Relaxed structures: P63/mmc Co(0001) on P4/mmm Ba2Nb5O9(001)

10 cells of Co(0001) on 3 of Ba2Nb5O9(001), with [1-100] along [100]; the film is strained by +1.4% and −2.4% in the plane and +0.6% along its normal. The learned potential PET-MAD placed the film on the substrate, for up to three pairs of terminations. DFT then relaxed up to 6 Å on each side of the interface, with the rest of the substrate held and the rest of the film rigid, and the same atoms of each slab alone.

The interface (Ba6Co60Nb15O27), relaxed in r2SCAN+rVV10:
108
Lattice="4.1681 0 0 0 12.5041 0 0 0 35.84" pbc="T T F"
O 2.078 2.077 6.523
O 2.078 6.245 6.523
O 2.078 10.414 6.523
Ba 0.007 4.166 6.654
Ba 0.007 8.334 6.654
Ba 0.007 12.502 6.654
Nb 2.084 2.082 8.5
O 4.167 2.082 8.484
O 2.086 4.165 8.484
Nb 2.084 6.25 8.5
O 4.167 6.25 8.484
O 2.086 8.332 8.484
Nb 2.084 10.418 8.5
O 4.167 10.418 8.484
O 2.086 12.501 8.484
O 2.082 2.081 10.474
O 2.082 6.249 10.474
O 2.082 10.417 10.474
Ba 0.001 -0.001 10.623
Ba 0.001 4.167 10.623
Ba 0.001 8.335 10.623
O 2.088 0 12.478
O 0.002 2.087 12.485
O 2.084 4.168 12.492
O 4.165 6.251 12.485
O 2.078 8.334 12.49
O 4.167 10.417 12.48
Nb 2.086 2.086 12.656
Nb 2.08 6.25 12.659
Nb 2.083 10.419 12.654
O 0.01 0 14.639
Nb 2.091 0.001 14.615
Nb 0.002 2.085 14.633
Nb 2.083 4.17 14.64
Nb 4.161 6.253 14.632
Nb 2.074 8.336 14.63
O 4.154 8.337 14.643
Nb 4.166 10.421 14.628
O 4.167 4.17 14.65
O 0.037 2.084 16.63
O 4.133 6.264 16.63
O 0.002 10.415 16.621
O 2.142 12.496 16.63
O 2.087 4.176 16.654
O 2.012 8.345 16.652
Nb 2.122 2.066 17.057
Nb 2.053 6.27 17.061
Nb 2.093 10.437 17.067
Co 1.121 1.006 19.32
Co 3.243 2.264 19.331
Co 1.13 3.537 19.306
Co 3.24 4.761 19.32
Co 3.26 7.248 19.31
Co 1.162 8.506 19.269
Co 3.257 9.773 19.318
Co 1.129 11.021 19.344
Co 3.211 12.275 19.297
Co 1.145 6.011 19.361
Co 3.867 1.004 21.278
Co 1.784 2.265 21.252
Co 3.88 3.517 21.277
Co 1.805 4.76 21.278
Co 3.872 6.012 21.277
Co 1.805 7.276 21.257
Co 3.894 8.516 21.262
Co 1.797 9.76 21.253
Co 3.866 11.028 21.275
Co 1.797 12.27 21.273
Co 1.164 1.015 23.312
Co 3.248 2.266 23.302
Co 1.166 3.514 23.317
Co 3.25 4.767 23.323
Co 1.168 6.02 23.311
Co 3.249 7.268 23.314
Co 1.166 8.518 23.319
Co 3.249 9.765 23.311
Co 1.165 11.014 23.311
Co 3.247 12.266 23.327
Co 3.907 1.014 25.283
Co 1.823 2.265 25.283
Co 3.907 3.515 25.283
Co 1.823 4.766 25.283
Co 3.907 6.016 25.283
Co 1.823 7.266 25.283
Co 3.907 8.517 25.283
Co 1.823 9.767 25.283
Co 3.907 11.018 25.283
Co 1.823 12.268 25.283
Co 1.128 1.014 27.296
Co 3.212 2.265 27.296
Co 1.128 3.515 27.296
Co 3.212 4.766 27.296
Co 1.128 6.016 27.296
Co 3.212 7.266 27.296
Co 1.128 8.517 27.296
Co 3.212 9.767 27.296
Co 1.128 11.018 27.296
Co 3.212 12.268 27.296
Co 3.907 1.014 29.309
Co 1.823 2.265 29.309
Co 3.907 3.515 29.309
Co 1.823 4.766 29.309
Co 3.907 6.016 29.309
Co 1.823 7.266 29.309
Co 3.907 8.517 29.309
Co 1.823 9.767 29.309
Co 3.907 11.018 29.309
Co 1.823 12.268 29.309

The strained slab of P63/mmc Co(0001) alone (Co60), relaxed in r2SCAN+rVV10:
60
Lattice="4.1681 0 0 0 12.5041 0 0 0 24" pbc="T T F"
Co 1.146 1.016 7.032
Co 3.23 2.266 7.032
Co 1.146 3.517 7.032
Co 3.23 4.767 7.032
Co 1.146 6.017 7.032
Co 3.23 7.268 7.032
Co 1.146 8.518 7.032
Co 3.23 9.768 7.032
Co 1.146 11.019 7.032
Co 3.23 12.269 7.032
Co 3.898 1.016 8.964
Co 1.814 2.266 8.964
Co 3.898 3.516 8.964
Co 1.814 4.767 8.964
Co 3.898 6.017 8.964
Co 1.814 7.268 8.964
Co 3.898 8.518 8.964
Co 1.814 9.768 8.964
Co 3.898 11.019 8.964
Co 1.814 12.269 8.964
Co 1.164 1.016 11.031
Co 3.248 2.266 11.031
Co 1.164 3.516 11.031
Co 3.248 4.767 11.031
Co 1.164 6.017 11.031
Co 3.248 7.268 11.031
Co 1.164 8.518 11.031
Co 3.248 9.768 11.031
Co 1.164 11.019 11.031
Co 3.248 12.269 11.031
Co 3.914 1.016 13.006
Co 1.83 2.266 13.006
Co 3.914 3.516 13.006
Co 1.83 4.767 13.006
Co 3.914 6.017 13.006
Co 1.83 7.268 13.006
Co 3.914 8.518 13.006
Co 1.83 9.768 13.006
Co 3.914 11.019 13.006
Co 1.83 12.269 13.006
Co 1.135 1.016 15.019
Co 3.219 2.266 15.019
Co 1.135 3.516 15.019
Co 3.219 4.767 15.019
Co 1.135 6.017 15.019
Co 3.219 7.268 15.019
Co 1.135 8.518 15.019
Co 3.219 9.768 15.019
Co 1.135 11.019 15.019
Co 3.219 12.269 15.019
Co 3.914 1.016 17.032
Co 1.83 2.266 17.032
Co 3.914 3.516 17.032
Co 1.83 4.767 17.032
Co 3.914 6.017 17.032
Co 1.83 7.268 17.032
Co 3.914 8.518 17.032
Co 1.83 9.768 17.032
Co 3.914 11.019 17.032
Co 1.83 12.269 17.032

The interface (Ba6Co60Nb15O27), relaxed in r2SCAN+rVV10:
108
Lattice="4.1681 0 0 0 12.5041 0 0 0 38.4" pbc="T T F"
O 2.082 0.002 7.532
O 0.001 2.089 7.534
O 2.082 4.17 7.532
O 0.001 6.257 7.534
O 2.082 8.338 7.532
O 0.001 10.425 7.534
Nb 2.091 2.091 7.649
Nb 2.091 6.259 7.649
Nb 2.091 10.427 7.649
Nb 0.001 2.083 9.588
Nb 2.087 4.161 9.589
Nb 0.001 6.251 9.588
Nb 2.087 8.329 9.589
Nb 0.001 10.419 9.588
Nb 2.087 12.497 9.589
O 0.002 -0.001 9.695
O 0.002 4.167 9.695
O 0.002 8.335 9.695
Nb 2.086 2.085 11.647
Nb 2.086 6.253 11.647
Nb 2.086 10.421 11.647
O 2.084 0 11.759
O 0 2.084 11.759
O 2.084 4.168 11.759
O 0 6.252 11.759
O 2.084 8.336 11.759
O 0 10.42 11.759
Ba 4.165 0.004 13.705
O 2.084 2.081 13.739
Ba 4.165 4.174 13.706
O 2.086 6.252 13.736
Ba 4.165 8.34 13.706
O 2.083 10.422 13.74
O 2.077 0.002 15.723
O 4.165 2.089 15.714
O 2.078 4.171 15.708
O 4.167 6.259 15.711
O 2.078 8.336 15.709
O 4.164 10.43 15.715
Nb 2.077 2.095 15.762
Nb 2.076 6.262 15.762
Nb 2.076 10.431 15.763
O 2.083 2.093 17.626
O 2.089 6.245 17.625
O 2.083 10.397 17.627
Ba 4.155 0.016 17.824
Ba 4.158 4.172 17.826
Ba 4.155 8.356 17.827
Co 1.983 2.448 20.819
Co 1.982 9.964 20.826
Co 4.067 1.205 20.93
Co 4.065 3.703 20.943
Co 1.983 4.96 20.889
Co 4.067 6.206 20.918
Co 1.983 7.45 20.883
Co 4.064 8.707 20.945
Co 4.067 11.206 20.927
Co 1.984 12.457 20.913
Co 2.642 1.213 22.826
Co 0.576 2.452 22.836
Co 2.637 3.698 22.823
Co 0.565 4.96 22.847
Co 2.646 6.206 22.831
Co 0.566 7.451 22.846
Co 2.636 8.712 22.824
Co 0.575 9.96 22.837
Co 2.643 11.199 22.827
Co 0.561 12.457 22.853
Co 4.086 1.204 24.896
Co 2.003 2.454 24.902
Co 4.085 3.704 24.89
Co 2.005 4.954 24.896
Co 4.087 6.205 24.901
Co 2.005 7.457 24.897
Co 4.085 8.706 24.89
Co 2.003 9.956 24.902
Co 4.086 11.207 24.897
Co 2.006 12.457 24.892
Co 2.66 1.204 26.865
Co 0.576 2.454 26.865
Co 2.66 3.704 26.865
Co 0.576 4.955 26.865
Co 2.66 6.205 26.865
Co 0.576 7.456 26.865
Co 2.66 8.706 26.865
Co 0.576 9.957 26.865
Co 2.66 11.207 26.865
Co 0.576 12.457 26.865
Co 4.049 1.204 28.878
Co 1.965 2.454 28.878
Co 4.049 3.704 28.878
Co 1.965 4.955 28.878
Co 4.049 6.205 28.878
Co 1.965 7.456 28.878
Co 4.049 8.706 28.878
Co 1.965 9.957 28.878
Co 4.049 11.207 28.878
Co 1.965 12.457 28.878
Co 2.66 1.204 30.89
Co 0.576 2.454 30.89
Co 2.66 3.704 30.89
Co 0.576 4.955 30.89
Co 2.66 6.205 30.89
Co 0.576 7.456 30.89
Co 2.66 8.706 30.89
Co 0.576 9.957 30.89
Co 2.66 11.207 30.89
Co 0.576 12.457 30.89
